Relaxed structures: Al0.125Ga0.875As/Al0.6875Ga0.3125As on GaAs0.5625P0.4375(001)

Each layer is strained to the substrate's lattice, and an alloy is one quasirandom cell.

Bulk Al0.125Ga0.875As, strained in its (001) plane (Al0.125Ga0.875As), relaxed in r2SCAN+rVV10:
{"group": "C2", "cell": {"a": 11.114, "b": 11.114, "c": 11.472, "beta": 90.0}, "sites": [["Al", "4c", 0.1251, 0.8748, 0.8749], ["As", "2a", 0, 0.25, 0], ["As", "2a", 0, 0.7502, 0], ["As", "2b", 0, 0.2501, 0.5], ["As", "2b", 0, 0.75, 0.5], ["As", "4c", 0.0001, 0.5, 0.2502], ["As", "4c", 0.0001, 0.9999, 0.7499], ["As", "4c", 0.2498, 0.9999, 0.0001], ["As", "4c", 0.2499, 0.4999, 0.4998], ["As", "4c", 0.2499, 0.7502, 0.7497], ["As", "4c", 0.25, 0.25, 0.75], ["Ga", "4c", 0.1248, 0.3751, 0.8749], ["Ga", "4c", 0.1249, 0.3749, 0.3751], ["Ga", "4c", 0.1249, 0.1251, 0.6249], ["Ga", "4c", 0.125, 0.6248, 0.1249], ["Ga", "4c", 0.1251, 0.1252, 0.1254], ["Ga", "4c", 0.1251, 0.6249, 0.6248], ["Ga", "4c", 0.1252, 0.8751, 0.3751]]}

Bulk Al0.6875Ga0.3125As, strained in its (001) plane (11 Al, 16 As and 5 Ga atoms), relaxed in r2SCAN+rVV10:
32
Lattice="7.8588 0 0 0 7.8588 0 0 0 11.5162" pbc="T T T"
Ga 3.931 0 0.715
Al 7.857 0.001 0.713
Al 3.931 3.928 0.721
Al 7.857 3.929 0.716
As 1.963 0 2.157
As 5.896 -0.001 2.159
As 1.964 3.929 2.156
As 5.895 3.93 2.158
Al 1.966 1.967 3.599
Al 5.893 1.967 3.599
Al 1.966 5.892 3.599
Al 5.893 5.892 3.599
As 0 1.964 5.04
As 3.93 1.962 5.042
As 3.93 5.897 5.04
As 7.858 5.896 5.038
Al 0.001 3.932 6.477
Ga 3.93 3.931 6.483
Al 0.001 7.857 6.482
Al 3.928 7.857 6.485
As 1.964 0.002 7.918
As 5.894 0 7.918
As 1.963 3.926 7.92
As 5.897 3.93 7.92
Al 1.966 1.962 9.357
Ga 5.892 1.963 9.359
Ga 1.966 5.896 9.355
Ga 5.892 5.896 9.357
As 0.003 1.966 10.794
As 3.926 1.968 10.796
As 0 5.893 10.794
As 3.929 5.891 10.796

A superlattice of the two layers (22 Al, 48 As and 26 Ga atoms), relaxed in r2SCAN:
96
Lattice="7.8588 0 0 0 7.8588 0 0 0 34.4827" pbc="T T T"
Ga 0 3.932 0.709
Ga 3.929 3.932 0.712
Ga 3.928 7.858 0.716
Al 7.858 7.857 0.712
As 1.961 0.001 2.149
As 5.896 0.003 2.148
As 1.964 3.929 2.148
As 5.894 3.926 2.147
Ga 1.966 1.965 3.587
Al 5.892 1.963 3.583
Ga 1.967 5.894 3.583
Ga 5.893 5.893 3.579
As 3.932 1.966 5.019
As 7.856 1.964 5.017
As 0 5.894 5.016
As 3.93 5.893 5.017
Ga 0.002 0 6.452
Ga 3.927 0 6.452
Ga 0.002 3.93 6.451
Ga 3.927 3.93 6.452
As 5.894 0 7.885
As 1.965 3.93 7.885
As 5.893 3.929 7.883
As 1.964 7.858 7.888
Ga 1.965 1.967 9.319
Ga 5.894 1.967 9.319
Ga 1.965 5.892 9.319
Ga 5.894 5.892 9.318
As 0 1.963 10.755
As 3.929 1.965 10.755
As 0.001 5.897 10.753
As 3.929 5.894 10.753
Ga 0 3.932 12.186
Ga 3.93 3.932 12.188
Ga 3.929 7.857 12.191
Al 7.858 7.857 12.189
As 1.962 0 13.624
As 5.896 0.002 13.623
As 1.966 3.93 13.625
As 5.893 3.926 13.624
Ga 1.968 1.964 15.062
Al 5.893 1.962 15.059
Ga 1.968 5.895 15.06
Ga 5.893 5.894 15.056
As 3.933 1.969 16.499
As 7.856 1.965 16.497
As 0 5.894 16.497
As 3.93 5.889 16.499
Al 0.002 0.001 17.931
Al 0.001 3.929 17.933
Al 3.928 3.928 17.941
Ga 3.929 7.858 17.932
As 5.897 0 19.374
As 1.963 3.93 19.375
As 5.896 3.929 19.373
As 1.963 7.858 19.376
Al 1.966 1.966 20.813
Al 5.893 1.966 20.813
Al 1.966 5.892 20.813
Al 5.893 5.892 20.812
As 7.858 5.896 22.25
As 0 1.963 22.252
As 3.93 1.961 22.253
As 3.931 5.897 22.251
Al 0.002 3.931 23.686
Ga 3.93 3.931 23.693
Al 0.001 7.857 23.692
Al 3.929 7.857 23.695
As 1.964 0.003 25.127
As 5.894 0 25.127
As 1.962 3.926 25.128
As 5.898 3.93 25.128
Al 1.965 1.962 26.566
Ga 5.892 1.964 26.567
Ga 1.966 5.895 26.564
Ga 5.892 5.896 26.565
As 0.003 1.966 28.003
As 3.926 1.968 28.005
As -0.001 5.893 28.003
As 3.929 5.89 28.004
Ga 3.931 0 29.439
Al 7.857 0.001 29.436
Al 3.931 3.928 29.445
Al 7.857 3.929 29.44
As 1.961 0.001 30.88
As 5.898 0 30.882
As 1.965 3.929 30.879
As 5.894 3.931 30.882
Al 1.965 1.966 32.319
Al 5.893 1.966 32.32
Al 1.966 5.893 32.317
Al 5.893 5.893 32.32
As 0 1.961 33.756
As 3.929 1.965 33.758
As 0.002 5.899 33.754
As 3.928 5.895 33.756
